Relaxed structures from a DFT study of Bi on Si's site at the I3 (T2) stacking fault on (0001) in Si (P63/mmc)

They can include metastable forms, forms that only their symmetry keeps from distorting, and reference structures, such as a clean host or a free molecule. Many lattices were held, and may come from another functional. Learned potentials proposed many of the starting structures, and made any amorphous part.

A periodic cell with the fault and a point defect at one site (1 Bi and 239 Si atoms, charge +1), relaxed in r2SCAN:
240
Lattice="11.487 -6.632 0 0 13.264 0 0 0 31.6319" pbc="T T T"
Si 5.744 -3.315 0.023
Si 9.574 -3.316 0.022
Si 0.001 0.001 0.022
Si 3.829 0.001 0.023
Si 7.658 0 0.023
Si 1.915 3.316 0.021
Si 5.744 3.316 0.023
Si 9.574 3.317 0.022
Si 0.001 6.632 0.022
Si 3.829 6.632 0.022
Si 7.659 6.632 0.022
Si 1.915 9.949 0.023
Si 5.744 -3.314 2.39
Si 9.574 -3.315 2.388
Si 0.001 0.001 2.389
Si 3.829 0.001 2.39
Si 7.657 0.001 2.39
Si 1.915 3.316 2.389
Si 5.743 3.316 2.389
Si 9.573 3.318 2.389
Si 0.001 6.632 2.389
Si 3.829 6.632 2.388
Si 7.659 6.633 2.388
Si 1.915 9.95 2.389
Si 7.659 -4.42 3.183
Si 1.915 -1.104 3.187
Si 5.743 -1.104 3.187
Si 9.573 -1.105 3.183
Si 0.001 2.212 3.186
Si 3.829 2.212 3.187
Si 7.659 2.212 3.184
Si 1.916 5.527 3.185
Si 5.745 5.528 3.183
Si 9.574 5.528 3.185
Si 0.001 8.844 3.183
Si 3.829 8.844 3.183
Si 7.659 -4.42 5.549
Si 9.573 -1.105 5.55
Si 7.658 2.213 5.55
Si 5.744 5.527 5.549
Si 0.001 8.844 5.55
Si 3.829 8.844 5.549
Si 1.915 -1.104 5.554
Si 5.744 -1.104 5.554
Si 0 2.212 5.553
Si 3.83 2.212 5.554
Si 1.915 5.528 5.553
Si 9.574 5.528 5.553
Si 5.744 -3.317 6.345
Si 9.573 -3.315 6.348
Si 7.66 0.002 6.345
Si 11.486 0.002 6.344
Si 5.744 3.317 6.349
Si 9.573 3.316 6.344
Si 3.831 6.634 6.344
Si 7.657 6.634 6.344
Si 1.915 9.949 6.349
Si 0.001 0.002 6.351
Si 3.829 0.001 6.352
Si 1.915 3.317 6.35
Si 9.572 -3.314 8.716
Si -0.001 0 8.719
Si 3.831 0 8.72
Si 7.662 0.002 8.711
Si 11.483 0.004 8.71
Si 1.915 3.319 8.718
Si 5.744 3.317 8.717
Si 9.571 3.312 8.71
Si 3.833 6.637 8.709
Si 7.654 6.634 8.709
Si 1.915 9.947 8.716
Si 5.745 9.944 8.71
Si 7.659 -4.422 9.513
Si 1.915 -1.106 9.514
Si 5.753 -1.11 9.497
Si 9.574 -1.104 9.513
Si -0.001 2.213 9.513
Si 3.83 2.213 9.514
Si 7.658 2.211 9.513
Si 1.915 5.538 9.495
Si 5.743 5.528 9.512
Si 9.564 5.522 9.496
Si -0.001 8.845 9.513
Si 3.83 8.845 9.513
Si 11.476 -4.415 11.886
Si 5.766 -1.118 11.859
Si 9.574 -1.102 11.883
Si 3.84 2.217 11.886
Si 7.66 2.208 11.883
Si 11.484 2.21 11.883
Si 5.742 5.53 11.882
Si 9.55 5.514 11.858
Si 1.914 5.554 11.858
Si 3.833 8.843 11.883
Si 7.656 8.84 11.882
Si 1.915 12.146 11.886
Si 3.85 -0.012 12.631
Si 1.914 3.341 12.63
Si 11.465 6.62 12.63
Si 9.564 -3.311 12.68
Si 7.661 0.001 12.682
Si 11.485 0.003 12.681
Si 5.751 3.321 12.681
Si 9.571 3.313 12.681
Si 3.831 6.635 12.681
Si 7.655 6.632 12.681
Si 1.915 9.938 12.681
Si 5.746 9.945 12.681
Si 9.572 -3.316 15.03
Si 4.042 -0.123 14.955
Si 7.691 -0.011 15.034
Si 11.481 0.033 15.033
Si 5.745 3.317 15.03
Si 9.547 3.294 15.033
Si 1.914 3.562 14.955
Si 11.275 6.509 14.955
Si 7.626 6.621 15.033
Si 3.836 6.665 15.033
Si 1.915 9.946 15.031
Si 5.77 9.926 15.034
Si 7.663 -2.213 15.842
Si 11.45 -2.162 15.847
Si 5.804 1.112 15.847
Si 9.573 1.106 15.845
Si 7.654 4.419 15.842
Si 11.463 4.365 15.847
Si 3.865 4.47 15.846
Si 1.915 7.742 15.842
Si 5.744 7.737 15.844
Si 9.512 7.744 15.846
Si 3.854 10.997 15.847
Bi 1.915 1.105 15.85
Si 9.566 -5.524 18.219
Si 7.656 -2.21 18.214
Si 11.481 -2.207 18.219
Si 5.751 1.108 18.22
Si 9.573 1.104 18.217
Si 3.835 4.425 18.219
Si 7.661 4.422 18.214
Si 1.915 7.734 18.214
Si 5.744 7.737 18.216
Si -0.001 11.045 18.219
Si 3.83 11.045 18.22
Si 1.914 1.105 18.484
Si 5.747 -3.319 19.016
Si 9.568 -3.314 19.015
Si 7.662 -0.002 19.017
Si 5.749 3.319 19.015
Si 9.57 3.313 19.016
Si 0.001 6.635 19.017
Si 3.83 6.635 19.016
Si 7.656 6.63 19.016
Si 1.915 9.942 19.015
Si 3.87 -0.024 19.055
Si 1.915 3.363 19.056
Si 11.447 6.608 19.056
Si 5.745 -3.317 21.368
Si 9.571 -3.316 21.367
Si 3.846 -0.011 21.399
Si 7.659 -0.001 21.368
Si 1.915 3.334 21.4
Si 5.746 3.316 21.366
Si 9.572 3.314 21.368
Si 0 6.632 21.368
Si 3.829 6.632 21.367
Si 7.658 6.631 21.367
Si 11.471 6.621 21.4
Si 1.915 9.944 21.367
Si 11.484 -4.42 22.164
Si 5.758 -1.114 22.18
Si 9.574 -1.105 22.161
Si 3.834 2.212 22.164
Si 7.659 2.209 22.161
Si 1.915 5.542 22.179
Si 5.744 5.527 22.16
Si 9.559 5.518 22.179
Si -0.001 8.842 22.161
Si 3.831 8.842 22.161
Si 7.658 8.841 22.16
Si 1.915 12.153 22.164
Si 7.658 -4.422 24.53
Si 11.486 -4.421 24.533
Si 5.75 -1.109 24.543
Si 9.573 -1.105 24.531
Si 3.832 2.211 24.533
Si 7.659 2.21 24.531
Si 1.915 5.532 24.543
Si 5.744 5.526 24.53
Si 9.568 5.523 24.543
Si 0.001 8.842 24.531
Si 3.831 8.842 24.531
Si 1.916 12.155 24.534
Si 9.572 -3.316 25.328
Si 0 -0.001 25.327
Si 3.83 -0.001 25.328
Si 7.661 0.001 25.332
Si 11.485 0.001 25.332
Si 1.915 3.316 25.327
Si 5.746 3.316 25.329
Si 9.573 3.312 25.331
Si 3.832 6.633 25.331
Si 7.656 6.633 25.331
Si 1.916 9.945 25.329
Si 5.744 9.944 25.332
Si 5.744 -3.317 27.698
Si 9.572 -3.316 27.695
Si 0.001 0 27.694
Si 3.829 0 27.695
Si 7.659 0.001 27.698
Si 1.916 3.315 27.694
Si 5.745 3.316 27.696
Si 9.574 3.314 27.697
Si -0.001 6.632 27.698
Si 3.831 6.632 27.697
Si 7.658 6.633 27.697
Si 1.915 9.946 27.696
Si 7.659 -4.421 28.493
Si 1.915 -1.106 28.49
Si 5.744 -1.105 28.491
Si 9.573 -1.106 28.494
Si 0.001 2.211 28.489
Si 3.83 2.211 28.49
Si 7.659 2.211 28.494
Si 1.916 5.526 28.49
Si 5.745 5.527 28.493
Si 9.574 5.527 28.49
Si 0.001 8.842 28.493
Si 3.83 8.842 28.493
Si 7.659 -4.421 30.86
Si 1.916 -1.105 30.858
Si 5.744 -1.105 30.859
Si 9.573 -1.105 30.86
Si 0.001 2.211 30.857
Si 3.83 2.211 30.858
Si 7.659 2.211 30.86
Si 1.915 5.527 30.857
Si 5.745 5.527 30.859
Si 9.574 5.527 30.857
Si 0.001 8.843 30.86
Si 3.83 8.843 30.86

A periodic cell with the fault and a point defect at one site (1 Bi and 239 Si atoms, charge +1), relaxed in r2SCAN:
240
Lattice="11.487 -6.632 0 0 13.264 0 0 0 31.6319" pbc="T T T"
Si 5.743 -3.315 0.019
Si 9.573 -3.316 0.021
Si 0 0 0.021
Si 3.828 0 0.021
Si 7.658 0.001 0.02
Si 1.914 3.316 0.021
Si 5.744 3.317 0.019
Si 9.572 3.317 0.021
Si 0 6.632 0.019
Si 3.829 6.633 0.019
Si 7.658 6.632 0.021
Si 1.914 9.949 0.021
Si 5.743 -3.315 2.385
Si 9.573 -3.315 2.388
Si 0 0.001 2.388
Si 3.829 0 2.388
Si 7.658 0.001 2.386
Si 1.914 3.317 2.388
Si 5.744 3.317 2.385
Si 9.572 3.317 2.387
Si 0 6.633 2.385
Si 3.829 6.633 2.386
Si 7.658 6.633 2.387
Si 1.915 9.949 2.387
Si 7.657 -4.42 3.18
Si 1.915 -1.104 3.184
Si 5.745 -1.105 3.182
Si 9.573 -1.103 3.182
Si 0 2.212 3.184
Si 3.83 2.212 3.18
Si 7.657 2.211 3.182
Si 1.915 5.529 3.182
Si 5.743 5.527 3.182
Si 9.573 5.528 3.184
Si 0 8.843 3.18
Si 3.83 8.843 3.182
Si 7.656 -4.419 5.546
Si 5.746 -1.105 5.549
Si 9.573 -1.102 5.549
Si 3.832 2.213 5.546
Si 7.657 2.21 5.549
Si 1.915 5.53 5.549
Si 5.742 5.527 5.549
Si 0.001 8.841 5.546
Si 3.831 8.842 5.549
Si 1.916 -1.105 5.551
Si 0.001 2.213 5.551
Si 9.572 5.527 5.551
Si 5.743 -3.315 6.348
Si 9.569 -3.313 6.34
Si 0 0.001 6.346
Si 3.833 0.003 6.34
Si 7.658 0.001 6.349
Si 1.918 3.319 6.34
Si 5.745 3.317 6.348
Si 9.572 3.313 6.34
Si 0 6.632 6.348
Si 3.829 6.633 6.349
Si 7.654 6.635 6.34
Si 1.915 9.945 6.34
Si 5.743 -3.315 8.716
Si 9.564 -3.308 8.705
Si 0 0.001 8.715
Si 3.84 0.004 8.705
Si 7.658 0 8.717
Si 1.924 3.324 8.705
Si 5.745 3.317 8.716
Si 9.571 3.305 8.705
Si 0 6.632 8.716
Si 3.829 6.632 8.717
Si 7.648 6.636 8.705
Si 1.917 9.937 8.705
Si 7.658 -4.42 9.512
Si 1.93 -1.114 9.481
Si 5.746 -1.105 9.515
Si 9.573 -1.103 9.515
Si 0.001 2.229 9.481
Si 3.83 2.212 9.512
Si 7.657 2.21 9.515
Si 1.915 5.529 9.515
Si 5.742 5.527 9.515
Si 9.558 5.518 9.48
Si 0.001 8.843 9.512
Si 3.831 8.842 9.515
Si 1.958 -1.13 11.844
Si 0 2.261 11.844
Si 9.53 5.502 11.844
Si 7.65 -4.416 11.883
Si 5.746 -1.105 11.886
Si 9.572 -1.104 11.886
Si 3.838 2.216 11.883
Si 7.658 2.209 11.886
Si 1.916 5.528 11.886
Si 5.742 5.527 11.886
Si 0 8.832 11.883
Si 3.83 8.841 11.886
Si 0 0 12.415
Si 5.738 -3.313 12.689
Si 9.561 -3.315 12.682
Si 3.836 0.009 12.682
Si 7.658 0 12.686
Si 1.927 3.317 12.682
Si 5.75 3.319 12.689
Si 9.578 3.305 12.682
Si 0 6.625 12.689
Si 3.829 6.632 12.686
Si 7.651 6.641 12.682
Si 1.91 9.937 12.682
Si 5.74 -3.314 15.041
Si 9.552 -3.261 15.035
Bi 0.001 -0.001 15.029
Si 3.888 -0.01 15.035
Si 7.659 0 15.036
Si 5.749 3.318 15.041
Si 9.536 3.269 15.035
Si 1.937 3.371 15.035
Si 0 6.627 15.041
Si 3.829 6.632 15.036
Si 7.6 6.622 15.035
Si 1.953 9.902 15.035
Si 7.635 -2.19 15.848
Si 5.775 1.114 15.848
Si 9.566 1.073 15.848
Si 3.853 4.442 15.848
Si 1.922 7.706 15.848
Si 5.713 7.746 15.848
Si 9.363 -5.406 15.929
Si 3.831 -2.212 15.856
Si 2.125 1.226 15.93
Si 0.001 4.422 15.856
Si 7.658 4.42 15.856
Si 0.001 10.81 15.929
Si 3.829 -2.211 18.227
Si 7.653 -2.207 18.221
Si 5.751 1.107 18.221
Si 9.571 1.098 18.221
Si 0 4.42 18.227
Si 3.835 4.425 18.221
Si 7.659 4.421 18.227
Si 1.916 7.73 18.221
Si 5.737 7.739 18.221
Si 9.546 -5.512 18.274
Si 1.942 1.12 18.274
Si 0 11.022 18.274
Si 5.744 -3.316 19.019
Si 9.568 -3.297 19.036
Si 0.001 -0.001 18.994
Si 3.849 -0.006 19.036
Si 7.659 -0.001 19.022
Si 1.92 3.335 19.036
Si 5.744 3.316 19.019
Si 9.558 3.301 19.035
Si 0.001 6.631 19.019
Si 3.83 6.631 19.022
Si 7.639 6.626 19.036
Si 1.93 9.933 19.036
Si 5.744 -3.317 21.37
Si 9.571 -3.309 21.381
Si 0 -0.001 21.355
Si 3.837 -0.003 21.381
Si 7.658 -0.001 21.372
Si 1.916 3.323 21.381
Si 5.743 3.315 21.37
Si 9.567 3.31 21.381
Si 0 6.632 21.37
Si 3.829 6.631 21.372
Si 7.65 6.629 21.381
Si 1.921 9.942 21.381
Si 7.657 -4.421 22.164
Si 1.915 -1.106 22.157
Si 5.749 -1.109 22.169
Si 9.573 -1.1 22.169
Si 0 2.21 22.157
Si 3.83 2.211 22.165
Si 7.653 2.207 22.169
Si 1.914 5.532 22.169
Si 5.739 5.523 22.169
Si 9.572 5.526 22.157
Si 0 8.841 22.164
Si 3.835 8.839 22.169
Si 7.658 -4.421 24.533
Si 1.913 -1.105 24.528
Si 5.745 -1.107 24.536
Si 9.573 -1.103 24.536
Si 0 2.209 24.528
Si 3.83 2.211 24.533
Si 7.656 2.21 24.536
Si 1.914 5.529 24.536
Si 5.742 5.525 24.536
Si 9.574 5.527 24.527
Si 0 8.842 24.533
Si 3.831 8.842 24.536
Si 5.744 -3.317 25.331
Si 9.573 -3.317 25.326
Si 0 0 25.326
Si 3.828 -0.001 25.326
Si 7.658 0 25.332
Si 1.914 3.315 25.326
Si 5.743 3.315 25.331
Si 9.572 3.316 25.325
Si 0 6.633 25.331
Si 3.829 6.632 25.332
Si 7.659 6.631 25.325
Si 1.915 9.948 25.326
Si 5.744 -3.316 27.697
Si 9.573 -3.316 27.693
Si 0 0 27.693
Si 3.828 0 27.693
Si 7.658 0 27.697
Si 1.914 3.316 27.693
Si 5.743 3.316 27.697
Si 9.572 3.317 27.693
Si 0 6.633 27.697
Si 3.829 6.632 27.697
Si 7.659 6.632 27.693
Si 1.914 9.949 27.693
Si 7.659 -4.422 28.49
Si 1.914 -1.105 28.489
Si 5.743 -1.105 28.49
Si 9.573 -1.106 28.49
Si 0 2.21 28.489
Si 3.828 2.21 28.49
Si 7.659 2.211 28.49
Si 1.915 5.526 28.49
Si 5.744 5.527 28.49
Si 9.573 5.527 28.489
Si 0 8.844 28.49
Si 3.828 8.843 28.49
Si 7.659 -4.421 30.857
Si 1.914 -1.105 30.857
Si 5.743 -1.104 30.857
Si 9.573 -1.105 30.857
Si 0 2.211 30.857
Si 3.829 2.211 30.857
Si 7.659 2.212 30.857
Si 1.915 5.527 30.857
Si 5.744 5.528 30.856
Si 9.573 5.527 30.856
Si 0 8.844 30.857
Si 3.829 8.844 30.857

A periodic cell with the fault and a point defect at one site (1 Bi and 239 Si atoms, charge +1), relaxed in r2SCAN:
240
Lattice="11.487 -6.632 0 0 13.264 0 0 0 31.6319" pbc="T T T"
Si 5.744 -3.317 0.014
Si 9.573 -3.317 0.018
Si 0 0 0.018
Si 3.828 -0.001 0.018
Si 7.658 0 0.015
Si 1.914 3.315 0.018
Si 5.743 3.315 0.014
Si 9.572 3.316 0.018
Si 0 6.632 0.014
Si 3.829 6.632 0.015
Si 7.659 6.631 0.018
Si 1.915 9.948 0.018
Si 5.743 -3.316 2.38
Si 9.573 -3.316 2.386
Si 0 0 2.386
Si 3.828 -0.001 2.385
Si 7.658 0 2.381
Si 1.913 3.316 2.385
Si 5.743 3.316 2.38
Si 9.572 3.317 2.385
Si -0.001 6.631 2.38
Si 3.829 6.632 2.381
Si 7.658 6.631 2.386
Si 1.915 9.949 2.385
Si 7.656 -4.421 3.176
Si 1.913 -1.105 3.185
Si 5.745 -1.106 3.177
Si 9.572 -1.104 3.177
Si 0 2.209 3.185
Si 3.83 2.211 3.175
Si 7.656 2.21 3.177
Si 1.914 5.528 3.177
Si 5.742 5.526 3.177
Si 9.574 5.528 3.185
Si 0 8.841 3.176
Si 3.83 8.842 3.177
Si 7.653 -4.419 5.541
Si 5.747 -1.107 5.543
Si 9.572 -1.101 5.543
Si 3.833 2.213 5.541
Si 7.654 2.209 5.543
Si 1.914 5.531 5.543
Si 5.739 5.525 5.543
Si -0.001 8.838 5.541
Si 3.832 8.841 5.543
Si 1.914 -1.105 5.554
Si 0 2.211 5.554
Si 9.572 5.527 5.554
Si 5.741 -3.315 6.346
Si 9.566 -3.311 6.334
Si 3.835 0.003 6.334
Si 7.657 0 6.344
Si 1.92 3.321 6.334
Si 5.744 3.317 6.346
Si 9.571 3.309 6.334
Si -0.001 6.631 6.346
Si 3.828 6.632 6.344
Si 7.65 6.635 6.334
Si 1.915 9.941 6.334
Si -0.001 0 6.36
Si 5.742 -3.316 8.714
Si 9.557 -3.302 8.697
Si -0.001 0 8.74
Si 3.847 0.006 8.697
Si 7.657 0 8.712
Si 1.928 3.33 8.697
Si 5.743 3.316 8.714
Si 9.567 3.297 8.697
Si -0.001 6.632 8.714
Si 3.828 6.632 8.712
Si 7.638 6.638 8.697
Si 1.918 9.929 8.697
Si 7.658 -4.421 9.511
Si 1.941 -1.12 9.464
Si 5.749 -1.107 9.517
Si 9.57 -1.098 9.517
Si -0.001 2.242 9.464
Si 3.828 2.211 9.51
Si 7.652 2.207 9.517
Si 1.916 5.534 9.517
Si 5.737 5.525 9.517
Si 9.545 5.512 9.465
Si -0.001 8.843 9.511
Si 3.833 8.838 9.517
Si 2.124 -1.227 11.807
Si -0.001 2.454 11.807
Si 9.362 5.406 11.807
Si 7.656 -4.42 11.88
Si 5.774 -1.114 11.888
Si 9.565 -1.074 11.888
Si 3.829 2.212 11.88
Si 7.634 2.189 11.888
Si 5.712 5.518 11.888
Si 1.921 5.558 11.888
Si -0.001 8.841 11.88
Si 3.852 8.821 11.888
Si 5.746 -3.318 12.696
Si 9.534 -3.27 12.702
Bi 0 0 12.708
Si 3.887 0.01 12.702
Si 7.657 0 12.701
Si 5.739 3.314 12.696
Si 9.55 3.261 12.702
Si 1.951 3.362 12.702
Si -0.001 6.636 12.696
Si 3.828 6.632 12.701
Si 7.599 6.642 12.702
Si 1.935 9.893 12.702
Si 5.749 -3.319 15.048
Si 5.737 3.313 15.048
Si 0 6.639 15.048
Si 9.577 -3.305 15.055
Si 3.836 -0.009 15.055
Si 7.658 0 15.051
Si 1.91 3.327 15.055
Si 9.561 3.315 15.055
Si 3.829 6.632 15.051
Si 7.651 6.623 15.055
Si 1.926 9.947 15.055
Si 0 0 15.32
Si 5.745 1.105 15.85
Si 3.83 4.423 15.85
Si 1.916 7.736 15.85
Si 9.529 -5.502 15.892
Si 3.838 -2.216 15.853
Si 7.657 -2.209 15.85
Si 1.957 1.13 15.892
Si 9.571 1.104 15.85
Si 0 4.431 15.853
Si 7.649 4.416 15.853
Si 5.741 7.737 15.85
Si 0 11.004 15.892
Si 3.83 -2.211 18.225
Si 7.657 -2.21 18.223
Si 5.746 1.106 18.223
Si 9.572 1.103 18.223
Si 0 4.422 18.225
Si 3.831 4.423 18.222
Si 7.658 4.421 18.225
Si 1.915 7.735 18.222
Si 5.742 7.738 18.223
Si 9.557 -5.518 18.258
Si 1.93 1.114 18.258
Si 0 11.035 18.258
Si 5.744 -3.316 19.017
Si 9.571 -3.305 19.028
Si 0.001 0 19.018
Si 3.84 -0.004 19.028
Si 7.658 0 19.016
Si 1.917 3.327 19.028
Si 5.743 3.316 19.017
Si 9.564 3.308 19.028
Si 0 6.632 19.017
Si 3.829 6.632 19.016
Si 7.648 6.628 19.028
Si 1.924 9.94 19.028
Si 5.744 -3.317 21.367
Si 9.572 -3.312 21.375
Si 0 -0.001 21.369
Si 3.834 -0.003 21.375
Si 7.658 -0.001 21.367
Si 1.915 3.32 21.375
Si 5.743 3.315 21.367
Si 9.569 3.313 21.375
Si 0 6.632 21.367
Si 3.829 6.631 21.367
Si 7.654 6.629 21.375
Si 1.919 9.944 21.375
Si 7.658 -4.422 22.16
Si 1.916 -1.107 22.16
Si 5.747 -1.108 22.163
Si 9.573 -1.102 22.163
Si 0 2.211 22.16
Si 3.83 2.21 22.16
Si 7.655 2.208 22.163
Si 1.915 5.53 22.163
Si 5.741 5.524 22.163
Si 9.572 5.526 22.16
Si 0 8.841 22.16
Si 3.833 8.84 22.163
Si 7.658 -4.422 24.529
Si 1.915 -1.106 24.529
Si 5.745 -1.107 24.531
Si 9.573 -1.104 24.531
Si 0.001 2.21 24.529
Si 3.83 2.21 24.529
Si 7.657 2.209 24.531
Si 1.915 5.528 24.531
Si 5.743 5.525 24.531
Si 9.573 5.526 24.529
Si 0.001 8.842 24.529
Si 3.831 8.841 24.531
Si 5.745 -3.317 25.326
Si 9.573 -3.316 25.324
Si 0 -0.001 25.324
Si 3.83 -0.001 25.324
Si 7.658 -0.001 25.327
Si 1.915 3.316 25.324
Si 5.743 3.315 25.326
Si 9.573 3.315 25.324
Si 0 6.632 25.326
Si 3.829 6.631 25.327
Si 7.658 6.631 25.324
Si 1.915 9.947 25.324
Si 5.744 -3.317 27.692
Si 9.573 -3.317 27.691
Si 0 -0.001 27.691
Si 3.829 -0.001 27.69
Si 7.658 -0.001 27.692
Si 1.914 3.315 27.69
Si 5.743 3.315 27.692
Si 9.573 3.316 27.691
Si 0 6.632 27.692
Si 3.829 6.631 27.692
Si 7.658 6.631 27.691
Si 1.915 9.948 27.69
Si 7.659 -4.422 28.487
Si 1.915 -1.106 28.486
Si 5.743 -1.106 28.486
Si 9.573 -1.107 28.486
Si 0 2.21 28.486
Si 3.829 2.21 28.487
Si 7.659 2.21 28.486
Si 1.915 5.525 28.486
Si 5.744 5.526 28.486
Si 9.573 5.526 28.487
Si 0 8.843 28.487
Si 3.829 8.842 28.486
Si 7.659 -4.422 30.854
Si 1.914 -1.105 30.854
Si 5.743 -1.105 30.853
Si 9.573 -1.106 30.853
Si 0 2.21 30.854
Si 3.828 2.21 30.854
Si 7.659 2.211 30.853
Si 1.915 5.526 30.853
Si 5.744 5.527 30.853
Si 9.573 5.527 30.854
Si 0 8.843 30.854
Si 3.828 8.843 30.853
